Relaxed structures from a DFT study of the Σ37 (750)[001] symmetric tilt grain boundary in fcc Cu

They can include metastable forms and reference structures, such as a clean host or a free molecule. Learned potentials proposed many of the starting structures, and made any amorphous part.

One form of the boundary (Cu120), relaxed in r2SCAN:
120
Lattice="3.5757 0 0 0 15.3795 0 0 0 25.3298" pbc="T T T"
Cu 0 5.198 0.074
Cu 1.788 11.614 0.075
Cu 1.788 14.118 0.443
Cu 0 7.69 0.528
Cu 1.788 1.261 0.613
Cu 1.788 3.765 0.981
Cu 0 10.181 0.982
Cu 1.788 6.234 1.581
Cu 0 12.655 1.559
Cu 0 15.16 1.787
Cu 0 2.31 1.985
Cu 1.788 8.731 1.964
Cu 0 4.805 2.56
Cu 1.788 11.227 2.564
Cu 0 7.26 3.037
Cu 1.788 13.687 2.978
Cu 1.788 0.827 3.108
Cu 1.788 3.37 3.407
Cu 0 9.793 3.411
Cu 1.788 5.805 4.132
Cu 0 12.236 4.129
Cu 0 14.735 4.315
Cu 0 1.89 4.42
Cu 1.788 8.305 4.408
Cu 0 4.419 5.115
Cu 1.788 10.844 5.129
Cu 1.788 0.447 5.609
Cu 0 6.831 5.587
Cu 1.788 13.286 5.572
Cu 1.788 2.963 5.725
Cu 0 9.357 5.727
Cu 0 1.671 6.86
Cu 1.788 5.355 6.86
Cu 1.788 8.016 6.86
Cu 0 11.799 6.86
Cu 0 14.476 6.86
Cu 1.788 2.963 7.996
Cu 0 9.357 7.994
Cu 1.788 0.447 8.112
Cu 0 6.831 8.134
Cu 1.788 13.286 8.149
Cu 0 4.419 8.606
Cu 1.788 10.844 8.592
Cu 0 1.89 9.301
Cu 1.788 8.305 9.313
Cu 0 14.735 9.406
Cu 1.788 5.805 9.589
Cu 0 12.236 9.592
Cu 1.788 3.37 10.314
Cu 0 9.793 10.31
Cu 1.788 0.827 10.613
Cu 0 7.26 10.684
Cu 1.788 13.687 10.743
Cu 0 4.805 11.161
Cu 1.788 11.227 11.156
Cu 0 2.31 11.736
Cu 1.788 8.731 11.757
Cu 0 15.16 11.934
Cu 1.788 6.234 12.14
Cu 0 12.655 12.162
Cu 1.788 3.765 12.74
Cu 0 10.181 12.739
Cu 1.788 1.261 13.108
Cu 0 7.69 13.193
Cu 1.788 14.118 13.278
Cu 0 5.198 13.647
Cu 1.788 11.614 13.646
Cu 0 2.725 14.224
Cu 1.788 9.145 14.246
Cu 0 0.22 14.452
Cu 1.788 6.648 14.629
Cu 0 13.069 14.65
Cu 1.788 4.152 15.229
Cu 0 10.575 15.225
Cu 1.788 1.693 15.643
Cu 0 8.119 15.702
Cu 1.788 14.553 15.772
Cu 0 5.587 16.076
Cu 1.788 12.01 16.072
Cu 0 3.144 16.794
Cu 1.788 9.574 16.797
Cu 0 0.645 16.98
Cu 1.788 7.074 17.073
Cu 0 13.49 17.084
Cu 1.788 4.535 17.794
Cu 0 10.96 17.78
Cu 1.788 2.094 18.237
Cu 0 8.548 18.251
Cu 1.788 14.932 18.274
Cu 0 6.023 18.392
Cu 1.788 12.416 18.39
Cu 0 0.903 19.525
Cu 0 3.58 19.525
Cu 1.788 7.364 19.525
Cu 1.788 10.024 19.525
Cu 0 13.709 19.525
Cu 0 6.023 20.659
Cu 1.788 12.416 20.661
Cu 1.788 2.094 20.814
Cu 0 8.548 20.799
Cu 1.788 14.932 20.777
Cu 1.788 4.535 21.256
Cu 0 10.96 21.271
Cu 1.788 7.074 21.977
Cu 0 13.49 21.966
Cu 0 0.645 22.071
Cu 0 3.144 22.257
Cu 1.788 9.574 22.254
Cu 0 5.587 22.975
Cu 1.788 12.01 22.979
Cu 0 8.119 23.349
Cu 1.788 14.553 23.278
Cu 1.788 1.693 23.408
Cu 1.788 4.152 23.821
Cu 0 10.575 23.826
Cu 1.788 6.648 24.422
Cu 0 13.069 24.4
Cu 0 0.22 24.599
Cu 0 2.725 24.827
Cu 1.788 9.145 24.805

One form of the boundary (Cu240), relaxed in r2SCAN:
240
Lattice="7.1513 0 0 0 15.3795 0 0 0 25.3841" pbc="T T T"
Cu 1.788 3.841 0.028
Cu 0.004 12.776 0.319
Cu 3.572 12.776 0.319
Cu 1.788 6.338 0.414
Cu 5.363 6.334 0.435
Cu 1.788 8.846 0.684
Cu 5.363 8.839 0.701
Cu 3.583 15.265 0.683
Cu 7.144 15.265 0.683
Cu 0.009 2.399 0.976
Cu 3.567 2.399 0.976
Cu 5.363 11.342 1.126
Cu 1.788 11.342 1.285
Cu 0.009 4.893 1.496
Cu 3.567 4.893 1.496
Cu 0.004 7.375 1.817
Cu 3.572 7.375 1.817
Cu 1.788 13.812 1.79
Cu 5.363 13.774 1.83
Cu 1.788 0.928 2.041
Cu 5.363 0.935 2.065
Cu 0.022 9.89 2.114
Cu 3.553 9.89 2.114
Cu 5.363 3.463 2.372
Cu 1.788 3.463 2.518
Cu 0.034 12.366 2.86
Cu 3.542 12.366 2.86
Cu 1.788 5.945 2.955
Cu 5.363 5.9 2.988
Cu 1.788 8.448 3.189
Cu 5.363 8.407 3.169
Cu 3.58 14.833 3.206
Cu 7.147 14.833 3.206
Cu 0.032 2.002 3.415
Cu 3.544 2.002 3.415
Cu 5.363 10.916 3.446
Cu 1.788 10.95 3.81
Cu 0.034 4.518 4.065
Cu 3.542 4.518 4.065
Cu 3.584 6.999 4.36
Cu 7.142 6.999 4.36
Cu 1.788 13.426 4.367
Cu 5.363 0.481 4.524
Cu 1.788 0.568 4.537
Cu 3.597 9.534 4.515
Cu 7.13 9.534 4.515
Cu 5.363 13.237 4.458
Cu 5.363 3.054 4.68
Cu 1.788 3.129 5.077
Cu 1.788 5.658 5.538
Cu 5.363 5.457 5.635
Cu 5.363 8.103 5.663
Cu 1.788 8.2 5.663
Cu 5.363 10.792 5.722
Cu 0.339 11.897 5.725
Cu 3.236 11.897 5.725
Cu 3.607 1.717 5.806
Cu 7.12 1.717 5.806
Cu 3.578 14.504 5.757
Cu 7.149 14.504 5.757
Cu 5.363 3.102 6.948
Cu 0.339 4.207 6.945
Cu 3.236 4.207 6.945
Cu 3.578 6.814 6.913
Cu 7.149 6.814 6.913
Cu 3.607 9.407 6.864
Cu 7.12 9.407 6.864
Cu 5.363 0.413 7.007
Cu 1.788 0.51 7.007
Cu 5.363 13.147 7.035
Cu 1.788 13.347 7.132
Cu 1.788 10.819 7.593
Cu 5.363 10.744 7.99
Cu 5.363 8.171 8.146
Cu 1.788 8.258 8.133
Cu 3.597 1.844 8.155
Cu 7.13 1.844 8.155
Cu 5.363 5.547 8.212
Cu 1.788 5.736 8.303
Cu 3.584 14.689 8.31
Cu 7.142 14.689 8.31
Cu 0.034 12.207 8.605
Cu 3.542 12.207 8.605
Cu 1.788 3.261 8.86
Cu 5.363 3.226 9.224
Cu 0.032 9.692 9.255
Cu 3.544 9.692 9.255
Cu 5.363 0.717 9.501
Cu 1.788 0.758 9.481
Cu 3.58 7.143 9.464
Cu 7.147 7.143 9.464
Cu 1.788 13.635 9.715
Cu 5.363 13.589 9.682
Cu 0.034 4.676 9.81
Cu 3.542 4.676 9.81
Cu 1.788 11.152 10.152
Cu 5.363 11.153 10.298
Cu 0.022 2.2 10.556
Cu 3.553 2.2 10.556
Cu 1.788 8.618 10.629
Cu 5.363 8.625 10.605
Cu 5.363 6.084 10.84
Cu 1.788 6.122 10.88
Cu 0.004 15.065 10.853
Cu 3.572 15.065 10.853
Cu 0.009 12.582 11.174
Cu 3.567 12.582 11.174
Cu 1.788 3.652 11.385
Cu 5.363 3.652 11.544
Cu 0.009 10.089 11.694
Cu 3.567 10.089 11.694
Cu 5.363 1.15 11.969
Cu 1.788 1.157 11.986
Cu 3.583 7.576 11.987
Cu 7.144 7.576 11.987
Cu 5.363 14.024 12.235
Cu 1.788 14.028 12.256
Cu 0.004 5.086 12.351
Cu 3.572 5.086 12.351
Cu 1.788 11.531 12.642
Cu 5.363 11.538 12.72
Cu 3.579 2.604 13.011
Cu 7.148 2.604 13.011
Cu 1.788 9.045 13.127
Cu 5.363 9.041 13.106
Cu 0.008 0.114 13.375
Cu 3.568 0.114 13.375
Cu 1.788 6.54 13.393
Cu 5.363 6.533 13.376
Cu 3.584 12.98 13.668
Cu 7.143 12.98 13.668
Cu 1.788 4.037 13.818
Cu 5.363 4.038 13.977
Cu 3.585 10.487 14.188
Cu 7.142 10.487 14.188
Cu 1.788 1.606 14.522
Cu 5.363 1.567 14.482
Cu 3.579 8.004 14.509
Cu 7.147 8.004 14.509
Cu 5.363 14.452 14.733
Cu 3.598 5.489 14.806
Cu 7.129 5.489 14.806
Cu 1.788 14.444 14.757
Cu 1.788 11.917 15.064
Cu 5.363 11.917 15.21
Cu 3.61 3.014 15.552
Cu 7.117 3.014 15.552
Cu 5.363 9.434 15.647
Cu 1.788 9.48 15.68
Cu 0.004 0.547 15.898
Cu 3.572 0.547 15.898
Cu 5.363 6.931 15.881
Cu 1.788 6.972 15.861
Cu 1.788 4.464 16.138
Cu 3.607 13.378 16.108
Cu 7.12 13.378 16.108
Cu 5.363 4.429 16.502
Cu 3.609 10.862 16.757
Cu 7.118 10.862 16.757
Cu 5.363 1.953 17.059
Cu 1.788 2.142 17.15
Cu 0.009 8.38 17.052
Cu 3.567 8.38 17.052
Cu 0.021 5.845 17.207
Cu 3.554 5.845 17.207
Cu 5.363 14.812 17.229
Cu 1.788 14.899 17.216
Cu 1.788 12.325 17.372
Cu 5.363 12.25 17.769
Cu 5.363 9.722 18.23
Cu 1.788 9.922 18.327
Cu 0.002 0.875 18.449
Cu 3.573 0.875 18.449
Cu 3.915 3.483 18.417
Cu 6.812 3.483 18.417
Cu 1.788 4.588 18.414
Cu 5.363 7.179 18.355
Cu 1.788 7.277 18.355
Cu 0.031 13.662 18.498
Cu 3.544 13.662 18.498
Cu 0.031 5.972 19.556
Cu 3.544 5.972 19.556
Cu 0.002 8.565 19.605
Cu 3.573 8.565 19.605
Cu 3.915 11.172 19.637
Cu 6.812 11.172 19.637
Cu 1.788 12.277 19.641
Cu 1.788 2.232 19.727
Cu 5.363 14.869 19.699
Cu 1.788 14.966 19.699
Cu 5.363 2.032 19.824
Cu 5.363 4.56 20.285
Cu 1.788 4.636 20.682
Cu 5.363 7.122 20.825
Cu 1.788 7.209 20.838
Cu 0.021 13.535 20.847
Cu 3.554 13.535 20.847
Cu 1.788 9.832 20.904
Cu 0.009 0.691 21.002
Cu 3.567 0.691 21.002
Cu 5.363 9.643 20.995
Cu 3.609 3.172 21.297
Cu 7.118 3.172 21.297
Cu 5.363 12.119 21.552
Cu 3.607 5.688 21.947
Cu 7.12 5.688 21.947
Cu 1.788 12.154 21.917
Cu 0.004 8.237 22.156
Cu 3.572 8.237 22.156
Cu 5.363 14.621 22.173
Cu 1.788 14.662 22.193
Cu 5.363 1.745 22.407
Cu 1.788 1.79 22.374
Cu 3.61 10.703 22.502
Cu 7.117 10.703 22.502
Cu 5.363 4.227 22.844
Cu 1.788 4.227 22.99
Cu 3.598 13.179 23.248
Cu 7.129 13.179 23.248
Cu 1.788 6.755 23.297
Cu 5.363 6.762 23.321
Cu 3.579 0.315 23.545
Cu 7.147 0.315 23.545
Cu 1.788 9.295 23.532
Cu 5.363 9.257 23.572
Cu 3.585 2.797 23.866
Cu 7.142 2.797 23.866
Cu 5.363 11.727 24.077
Cu 1.788 11.727 24.236
Cu 3.584 5.291 24.386
Cu 7.143 5.291 24.386
Cu 0.008 7.804 24.679
Cu 3.568 7.804 24.679
Cu 1.788 14.23 24.661
Cu 5.363 14.223 24.678
Cu 1.788 1.355 24.928
Cu 5.363 1.352 24.948
Cu 3.579 10.293 25.043
Cu 7.148 10.293 25.043
Cu 5.363 3.848 25.334

One form of the boundary (Cu120), relaxed in r2SCAN:
120
Lattice="3.5757 0 0 0 15.3795 0 0 0 25.327" pbc="T T T"
Cu 0 12.692 -0.002
Cu 1.788 3.73 0.086
Cu 0 15.18 0.389
Cu 1.788 6.195 0.551
Cu 1.788 8.724 0.701
Cu 0 2.301 0.853
Cu 1.788 11.251 0.978
Cu 1.788 13.729 1.472
Cu 0 4.734 1.669
Cu 1.788 0.843 1.803
Cu 0 7.24 1.891
Cu 0 9.791 2.032
Cu 0 12.315 2.506
Cu 1.788 3.339 2.621
Cu 0 14.767 2.91
Cu 1.788 5.755 3.121
Cu 0 1.874 3.186
Cu 1.788 8.315 3.187
Cu 1.788 10.9 3.397
Cu 1.788 13.371 4.049
Cu 1.788 0.493 4.252
Cu 0 4.19 4.387
Cu 0 6.871 4.418
Cu 0 9.46 4.462
Cu 0 12.057 5.092
Cu 0 1.639 5.459
Cu 0 14.496 5.484
Cu 1.788 5.57 5.691
Cu 1.788 8.118 5.681
Cu 1.788 10.633 5.721
Cu 1.788 3.096 6.068
Cu 1.788 0.438 6.713
Cu 1.788 13.136 6.785
Cu 0 9.465 6.91
Cu 0 6.933 6.963
Cu 0 4.426 7.122
Cu 0 1.922 7.772
Cu 1.788 10.825 7.99
Cu 0 14.705 8.017
Cu 1.788 8.333 8.195
Cu 1.788 5.832 8.299
Cu 0 12.292 8.542
Cu 1.788 3.358 8.653
Cu 1.788 0.824 9.151
Cu 0 9.794 9.348
Cu 0 7.274 9.512
Cu 1.788 13.69 9.479
Cu 0 4.776 9.708
Cu 0 2.292 10.187
Cu 1.788 11.263 10.311
Cu 0 15.152 10.543
Cu 1.788 8.745 10.7
Cu 1.788 6.23 10.853
Cu 0 12.693 11.077
Cu 1.788 3.733 11.166
Cu 1.788 1.238 11.626
Cu 0 10.22 11.796
Cu 0 7.703 12.037
Cu 1.788 14.12 12.006
Cu 0 5.184 12.225
Cu 0 2.687 12.661
Cu 1.788 11.649 12.749
Cu 0 0.2 13.052
Cu 1.788 9.185 13.215
Cu 1.788 6.655 13.364
Cu 0 13.078 13.517
Cu 1.788 4.128 13.642
Cu 1.788 1.651 14.136
Cu 0 10.646 14.332
Cu 1.788 14.536 14.466
Cu 0 8.139 14.554
Cu 0 5.588 14.696
Cu 0 3.064 15.17
Cu 1.788 12.04 15.285
Cu 0 0.612 15.574
Cu 1.788 9.625 15.785
Cu 0 13.506 15.85
Cu 1.788 7.065 15.851
Cu 1.788 4.479 16.061
Cu 1.788 2.008 16.712
Cu 1.788 14.887 16.915
Cu 0 5.92 17.125
Cu 0 8.509 17.081
Cu 0 11.189 17.051
Cu 0 3.322 17.756
Cu 0 0.883 18.148
Cu 0 13.741 18.122
Cu 1.788 7.261 18.344
Cu 1.788 4.747 18.384
Cu 1.788 9.81 18.354
Cu 1.788 12.283 18.732
Cu 1.788 2.243 19.448
Cu 1.788 14.942 19.377
Cu 0 5.915 19.573
Cu 0 8.447 19.626
Cu 0 10.953 19.786
Cu 0 13.457 20.436
Cu 0 0.674 20.68
Cu 1.788 4.555 20.654
Cu 1.788 7.047 20.858
Cu 1.788 9.548 20.963
Cu 0 3.087 21.205
Cu 1.788 12.021 21.316
Cu 1.788 14.556 21.814
Cu 0 5.585 22.012
Cu 1.788 1.69 22.143
Cu 0 8.105 22.175
Cu 0 10.604 22.372
Cu 0 13.087 22.85
Cu 1.788 4.116 22.975
Cu 0 0.228 23.207
Cu 1.788 6.634 23.363
Cu 1.788 9.15 23.516
Cu 0 2.686 23.74
Cu 1.788 11.647 23.83
Cu 1.788 14.141 24.289
Cu 0 5.159 24.459
Cu 1.788 1.26 24.67
Cu 0 7.676 24.701
Cu 0 10.196 24.888

One form of the boundary (Cu118), relaxed in r2SCAN:
118
Lattice="3.5757 0 0 0 15.3795 0 0 0 24.9205" pbc="T T T"
Cu 0 9.854 0.357
Cu 1.788 5.915 0.739
Cu 0 12.315 0.791
Cu 0 14.843 0.88
Cu 0 2.006 0.963
Cu 1.788 8.421 1.222
Cu 0 4.513 1.658
Cu 1.788 10.877 1.939
Cu 1.788 0.553 2.148
Cu 1.788 13.397 2.118
Cu 0 6.909 2.23
Cu 1.788 3.062 2.278
Cu 0 9.487 2.958
Cu 0 1.735 3.395
Cu 0 11.974 3.373
Cu 0 14.554 3.389
Cu 1.788 5.369 3.453
Cu 1.788 7.967 3.539
Cu 1.788 0.445 4.632
Cu 1.788 2.958 4.554
Cu 1.788 13.246 4.642
Cu 0 6.805 4.736
Cu 1.788 10.554 4.67
Cu 0 4.384 5.202
Cu 0 1.843 5.835
Cu 1.788 8.216 5.826
Cu 0 12.091 5.935
Cu 0 14.658 5.889
Cu 1.788 5.746 6.183
Cu 0 9.676 6.464
Cu 1.788 3.312 6.88
Cu 1.788 0.745 7.108
Cu 0 7.189 7.232
Cu 1.788 13.57 7.162
Cu 1.788 11.069 7.411
Cu 0 4.741 7.769
Cu 1.788 8.646 8.19
Cu 0 2.233 8.257
Cu 0 15.055 8.378
Cu 0 12.517 8.5
Cu 1.788 6.164 8.734
Cu 0 10.065 9.037
Cu 1.788 3.702 9.311
Cu 1.788 1.172 9.572
Cu 0 7.605 9.711
Cu 1.788 13.996 9.662
Cu 1.788 11.482 9.962
Cu 0 5.137 10.287
Cu 0 2.654 10.726
Cu 1.788 9.039 10.663
Cu 0 0.113 10.854
Cu 0 12.939 10.995
Cu 1.788 6.567 11.232
Cu 0 10.454 11.563
Cu 1.788 4.106 11.817
Cu 1.788 1.601 12.059
Cu 1.788 14.434 12.13
Cu 0 8.014 12.206
Cu 1.788 11.886 12.412
Cu 0 5.526 12.818
Cu 1.788 9.465 13.199
Cu 0 0.537 13.34
Cu 0 3.064 13.252
Cu 0 13.374 13.423
Cu 1.788 6.958 13.682
Cu 0 10.867 14.118
Cu 1.788 4.502 14.399
Cu 1.788 1.983 14.578
Cu 1.788 14.826 14.608
Cu 0 8.47 14.691
Cu 1.788 12.318 14.739
Cu 0 5.893 15.419
Cu 0 0.826 15.849
Cu 0 3.405 15.833
Cu 1.788 10.01 15.913
Cu 0 13.644 15.855
Cu 1.788 7.413 15.999
Cu 1.788 12.421 17.014
Cu 1.788 2.134 17.103
Cu 1.788 4.826 17.13
Cu 1.788 14.934 17.093
Cu 0 8.574 17.197
Cu 0 10.995 17.662
Cu 0 0.721 18.349
Cu 1.788 7.163 18.286
Cu 0 13.537 18.295
Cu 0 3.289 18.395
Cu 1.788 9.633 18.643
Cu 0 5.704 18.925
Cu 1.788 12.067 19.34
Cu 1.788 1.809 19.622
Cu 1.788 14.634 19.568
Cu 0 8.19 19.692
Cu 1.788 4.311 19.871
Cu 0 10.639 20.229
Cu 1.788 6.734 20.65
Cu 0 13.146 20.717
Cu 0 0.324 20.838
Cu 0 2.863 20.961
Cu 1.788 9.216 21.194
Cu 0 5.315 21.498
Cu 1.788 11.677 21.771
Cu 1.788 14.207 22.032
Cu 1.788 1.384 22.122
Cu 0 7.774 22.171
Cu 1.788 3.898 22.422
Cu 0 10.242 22.748
Cu 1.788 6.341 23.123
Cu 0 12.726 23.186
Cu 0 15.266 23.314
Cu 0 2.44 23.455
Cu 1.788 8.812 23.693
Cu 0 4.925 24.024
Cu 1.788 11.273 24.277
Cu 1.788 13.779 24.519
Cu 1.788 0.945 24.591
Cu 0 7.366 24.667
Cu 1.788 3.494 24.872

The cleaved cell (Cu120), relaxed in r2SCAN:
120
Lattice="3.5757 0 0 0 15.3795 0 0 0 38.3298" pbc="T T F"
Cu 1.788 7.85 6.485
Cu 1.788 5.379 6.879
Cu 1.788 2.92 7.314
Cu 0 9.297 7.404
Cu 1.788 0.455 7.69
Cu 0 6.82 7.782
Cu 1.788 13.335 7.989
Cu 0 4.348 8.224
Cu 1.788 10.796 8.299
Cu 0 1.87 8.646
Cu 1.788 8.323 8.846
Cu 0 14.753 8.967
Cu 1.788 5.82 9.296
Cu 0 12.242 9.265
Cu 1.788 3.332 9.742
Cu 0 9.788 9.819
Cu 1.788 0.846 10.127
Cu 0 7.281 10.299
Cu 1.788 13.718 10.407
Cu 0 4.782 10.742
Cu 1.788 11.223 10.78
Cu 0 2.3 11.186
Cu 1.788 8.734 11.314
Cu 0 15.181 11.501
Cu 1.788 6.241 11.761
Cu 0 12.664 11.787
Cu 1.788 3.75 12.234
Cu 0 10.174 12.294
Cu 1.788 1.273 12.63
Cu 0 7.696 12.789
Cu 1.788 14.137 12.878
Cu 0 5.196 13.215
Cu 1.788 11.615 13.239
Cu 0 2.726 13.723
Cu 1.788 9.15 13.815
Cu 0 0.237 14.011
Cu 1.788 6.657 14.227
Cu 0 13.083 14.243
Cu 1.788 4.156 14.751
Cu 0 10.578 14.795
Cu 1.788 1.705 15.177
Cu 0 8.125 15.291
Cu 1.788 14.573 15.348
Cu 1.788 12.018 15.647
Cu 0 5.589 15.651
Cu 0 3.149 16.311
Cu 1.788 9.579 16.369
Cu 0 0.664 16.532
Cu 1.788 7.081 16.664
Cu 0 13.505 16.651
Cu 1.788 4.543 17.325
Cu 0 10.968 17.344
Cu 1.788 2.116 17.79
Cu 0 8.554 17.836
Cu 1.788 14.956 17.835
Cu 0 6.022 17.976
Cu 1.788 12.433 17.95
Cu 0 0.934 19.078
Cu 0 3.603 19.093
Cu 1.788 7.366 19.118
Cu 1.788 10.036 19.111
Cu 0 13.729 19.077
Cu 1.788 12.425 20.214
Cu 0 6.025 20.25
Cu 1.788 14.955 20.325
Cu 1.788 2.116 20.392
Cu 0 8.552 20.387
Cu 1.788 4.544 20.881
Cu 0 10.965 20.854
Cu 0 13.508 21.5
Cu 0 0.669 21.625
Cu 1.788 7.077 21.574
Cu 0 3.154 21.872
Cu 1.788 9.573 21.853
Cu 1.788 12.019 22.523
Cu 0 5.59 22.576
Cu 1.788 14.578 22.805
Cu 0 8.121 22.947
Cu 1.788 1.711 22.994
Cu 0 10.577 23.404
Cu 1.788 4.157 23.454
Cu 0 13.092 23.908
Cu 1.788 6.65 24.018
Cu 0 0.251 24.14
Cu 1.788 9.143 24.408
Cu 0 2.734 24.463
Cu 1.788 11.618 24.927
Cu 0 5.194 25.014
Cu 1.788 14.148 25.268
Cu 1.788 1.281 25.541
Cu 0 7.691 25.458
Cu 0 10.172 25.904
Cu 1.788 3.756 25.978
Cu 0 12.674 26.347
Cu 1.788 6.235 26.504
Cu 0 15.197 26.636
Cu 1.788 8.723 26.926
Cu 0 2.318 26.99
Cu 1.788 11.211 27.387
Cu 0 4.799 27.494
Cu 1.788 13.725 27.742
Cu 0 7.273 27.948
Cu 1.788 0.858 28.05
Cu 0 9.76 28.379
Cu 1.788 3.368 28.47
Cu 0 12.261 28.801
Cu 1.788 5.811 29.041
Cu 0 14.776 29.118
Cu 0 1.906 29.471
Cu 1.788 8.304 29.462
Cu 1.788 10.795 29.896
Cu 0 4.371 29.99
Cu 1.788 13.296 30.259
Cu 0 6.871 30.371
Cu 1.788 0.412 30.584
Cu 0 9.362 30.798
Cu 1.788 2.898 30.897
Cu 0 11.868 31.21
Cu 0 14.369 31.545
Cu 0 1.473 31.845

The cleaved cell (Cu120), relaxed in r2SCAN:
120
Lattice="3.5757 0 0 0 15.3795 0 0 0 38.3298" pbc="T T F"
Cu 0 1.538 6.506
Cu 1.788 2.923 7.437
Cu 0 9.318 7.54
Cu 1.788 0.442 7.761
Cu 0 6.85 7.941
Cu 1.788 13.335 8.099
Cu 0 4.374 8.338
Cu 1.788 10.798 8.416
Cu 1.788 8.296 8.847
Cu 0 1.898 8.851
Cu 0 14.76 9.082
Cu 1.788 5.808 9.279
Cu 0 12.242 9.376
Cu 1.788 3.366 9.858
Cu 0 9.772 9.905
Cu 1.788 0.85 10.258
Cu 0 7.276 10.362
Cu 1.788 13.722 10.511
Cu 0 4.798 10.825
Cu 1.788 11.22 10.883
Cu 0 2.312 11.318
Cu 1.788 8.727 11.374
Cu 0 15.185 11.62
Cu 1.788 6.238 11.807
Cu 0 12.669 11.893
Cu 1.788 3.76 12.34
Cu 0 10.173 12.374
Cu 1.788 1.279 12.755
Cu 0 7.694 12.849
Cu 1.788 14.141 12.984
Cu 0 5.198 13.298
Cu 1.788 11.617 13.338
Cu 0 2.732 13.836
Cu 1.788 9.146 13.884
Cu 0 0.242 14.125
Cu 1.788 6.654 14.285
Cu 0 13.086 14.347
Cu 1.788 4.16 14.854
Cu 0 10.578 14.874
Cu 1.788 1.71 15.298
Cu 0 8.126 15.359
Cu 1.788 14.575 15.454
Cu 0 5.595 15.73
Cu 1.788 12.019 15.746
Cu 0 3.153 16.421
Cu 1.788 9.579 16.44
Cu 0 0.664 16.644
Cu 1.788 7.08 16.728
Cu 0 13.504 16.758
Cu 1.788 4.547 17.417
Cu 0 10.968 17.425
Cu 1.788 2.116 17.899
Cu 0 8.556 17.908
Cu 1.788 14.952 17.938
Cu 0 6.028 18.052
Cu 1.788 12.426 18.052
Cu 0 0.93 19.191
Cu 0 3.603 19.2
Cu 1.788 7.369 19.184
Cu 1.788 10.037 19.181
Cu 0 13.727 19.183
Cu 0 6.022 20.325
Cu 1.788 12.43 20.315
Cu 1.788 14.954 20.428
Cu 1.788 2.112 20.497
Cu 0 8.554 20.46
Cu 0 10.967 20.936
Cu 1.788 4.54 20.972
Cu 1.788 7.077 21.637
Cu 0 13.504 21.608
Cu 0 0.663 21.739
Cu 1.788 9.574 21.924
Cu 0 3.146 21.979
Cu 1.788 12.016 22.621
Cu 0 5.583 22.653
Cu 1.788 14.573 22.912
Cu 0 8.119 23.013
Cu 1.788 1.703 23.107
Cu 0 10.575 23.486
Cu 1.788 4.149 23.551
Cu 0 13.085 24.012
Cu 1.788 6.648 24.075
Cu 0 0.239 24.258
Cu 1.788 9.143 24.475
Cu 0 2.722 24.573
Cu 1.788 11.615 25.028
Cu 0 5.188 25.089
Cu 1.788 14.142 25.375
Cu 0 7.69 25.515
Cu 1.788 1.273 25.658
Cu 0 10.168 25.984
Cu 1.788 3.743 26.076
Cu 1.788 6.234 26.546
Cu 0 12.667 26.455
Cu 0 15.187 26.762
Cu 1.788 8.726 26.984
Cu 0 2.3 27.12
Cu 1.788 11.208 27.485
Cu 0 4.778 27.567
Cu 1.788 13.719 27.849
Cu 0 7.272 28.005
Cu 1.788 0.855 28.17
Cu 0 9.768 28.467
Cu 1.788 3.329 28.574
Cu 0 12.256 28.909
Cu 1.788 5.82 29.012
Cu 0 14.78 29.238
Cu 1.788 8.324 29.459
Cu 0 1.869 29.673
Cu 1.788 10.786 30.004
Cu 0 4.357 30.088
Cu 1.788 13.296 30.365
Cu 0 6.846 30.523
Cu 1.788 0.437 30.67
Cu 1.788 2.924 31
Cu 0 9.345 30.95
Cu 0 11.856 31.317
Cu 1.788 5.398 31.427
Cu 0 14.367 31.609
Cu 1.788 7.872 31.824
